Relaxed surfaces of CrGeCo2 (Fm-3m)

Miller indices refer to the conventional cell with roughly a = 5.7 Å. A slab's termination, or an adsorbate's site, needn't be the most stable one. Unless it was free, the lattice is the bulk crystal's, which may come from another functional.

A (110) slab (12 Co, 6 Cr and 6 Ge atoms, net moment 26.4 μB), relaxed in r2SCAN+rVV10:
24
Lattice="4.0102 0 0 0 5.6713 0 0 0 24.3056" pbc="T T F"
Cr 0 0 7.137
Ge 0 2.836 7.14
Co 2.005 1.464 7.159
Co 2.005 4.207 7.159
Ge 2.005 0 9.118
Cr 2.005 2.836 9.135
Co 0 1.425 9.166
Co 0 4.246 9.166
Co 2.005 1.415 11.142
Co 2.005 4.256 11.142
Cr 0 0 11.16
Ge 0 2.836 11.152
Cr 2.005 2.836 13.145
Ge 2.005 0 13.153
Co 0 1.42 13.164
Co 0 4.251 13.164
Co 2.005 1.411 15.139
Co 2.005 4.26 15.139
Cr 0 0 15.171
Ge 0 2.836 15.188
Co 0 1.371 17.147
Co 0 4.3 17.147
Ge 2.005 0 17.165
Cr 2.005 2.836 17.168

A (331) slab (32 Co, 16 Cr and 16 Ge atoms, net moment 62.7 μB), relaxed in r2SCAN+rVV10:
64
Lattice="8.0205 0 0 2.0051 8.7401 0 0 0 24.6887" pbc="T T F"
Cr 8.024 0.057 7.15
Co 3.966 7.259 7.648
Co 8.064 7.263 7.643
Ge 2.002 5.897 7.751
Ge 6.018 5.937 7.802
Co 4.018 4.613 8.119
Co 8.012 4.609 8.125
Cr 1.995 3.216 8.418
Cr 6.024 3.21 8.42
Co 4.009 1.839 8.796
Co 8.02 1.888 8.835
Ge 6.034 0.503 9.044
Ge 1.986 0.501 9.054
Co 6.015 7.891 9.318
Co 2.004 7.794 9.444
Cr 4.03 6.421 9.764
Cr 8 6.422 9.755
Co 6.012 5.05 10.087
Co 2.007 5.07 10.076
Ge 4.004 3.676 10.38
Ge 8.026 3.697 10.411
Co 2.008 2.297 10.74
Co 6.012 2.302 10.732
Cr 4.009 0.925 11.027
Cr 8.022 0.917 11.042
Co 8.02 8.283 11.341
Co 4.011 8.285 11.359
Ge 2.007 6.904 11.7
Ge 6.014 6.92 11.661
Co 4.018 5.517 12.024
Co 8.013 5.525 12.02
Cr 2.008 4.145 12.338
Cr 6.012 4.135 12.35
Co 4.003 2.763 12.664
Co 8.028 2.755 12.669
Ge 2.007 1.36 13.028
Ge 6.014 1.377 12.989
Co 2.006 8.737 13.347
Co 6.015 8.735 13.33
Cr 8.019 7.363 13.647
Cr 4.012 7.355 13.662
Co 6.013 5.983 13.948
Co 2.008 5.978 13.957
Ge 4.017 4.604 14.309
Ge 8.015 4.583 14.278
Co 2.008 3.231 14.602
Co 6.014 3.21 14.613
Cr 3.991 1.859 14.925
Cr 8.041 1.858 14.934
Co 6.016 0.486 15.244
Co 2.006 0.389 15.37
Ge 1.986 7.777 15.645
Ge 6.035 7.779 15.635
Co 4.012 6.441 15.892
Co 8.021 6.392 15.854
Cr 1.996 5.07 16.269
Cr 6.026 5.064 16.27
Co 4.003 3.667 16.57
Co 8.029 3.671 16.564
Ge 2.002 2.343 16.886
Ge 6.019 2.383 16.938
Co 4.055 1.021 17.041
Co 7.976 1.017 17.046
Cr 8.017 8.224 17.538

A (111) slab (8 Co, 4 Cr and 4 Ge atoms, net moment 13.8 μB), relaxed in r2SCAN+rVV10 with the first 6 atoms held:
16
Lattice="4.0102 0 0 -2.0051 3.473 0 0 0 26.5588" pbc="T T F"
Co 2.005 1.158 11.233
Ge 0 0 12.052
Co 0 2.315 12.87
Cr 2.005 1.158 13.689
Co 0 0 14.507
Ge 0 2.315 15.326
Cr 0 0 6.999
Co 0 2.315 8.134
Ge 2.005 1.158 8.721
Co 0 0 9.597
Cr 0 2.315 10.436
Co 2.005 1.158 16.149
Cr 0 0 16.945
Co 0 2.315 17.854
Ge 2.005 1.158 18.581
Co 0 0 19.184

A (211) slab (18 Co, 9 Cr and 9 Ge atoms, net moment 43.1 μB), relaxed in r2SCAN+rVV10:
36
Lattice="4.0102 0 0 0 9.823 0 0 0 23.5412" pbc="T T F"
Co 0 4.139 7.115
Cr 0 6.632 7.123
Co 0 9.153 7.223
Ge 0 1.718 7.268
Co 2.005 0.736 8.241
Cr 2.005 3.247 8.267
Co 2.005 5.665 8.253
Ge 2.005 8.14 8.25
Ge 0 4.921 9.44
Cr 0 0.003 9.474
Co 0 2.453 9.506
Co 0 7.391 9.485
Ge 2.005 1.617 10.626
Co 2.005 4.081 10.596
Cr 2.005 6.538 10.578
Co 2.005 9.001 10.612
Co 0 0.821 11.785
Cr 0 3.274 11.771
Co 0 5.728 11.756
Ge 0 8.186 11.771
Co 2.005 2.468 12.945
Ge 2.005 4.931 12.915
Co 2.005 7.37 12.93
Cr 2.005 0.01 12.964
Co 0 4.096 14.036
Ge 0 1.628 14.101
Cr 0 6.546 14.067
Co 0 8.981 14.057
Co 2.005 0.884 15.288
Cr 2.005 3.301 15.274
Co 2.005 5.813 15.3
Ge 2.005 8.232 15.291
Ge 0 4.831 16.273
Co 0 7.219 16.318
Co 0 2.409 16.426
Cr 0 9.74 16.418
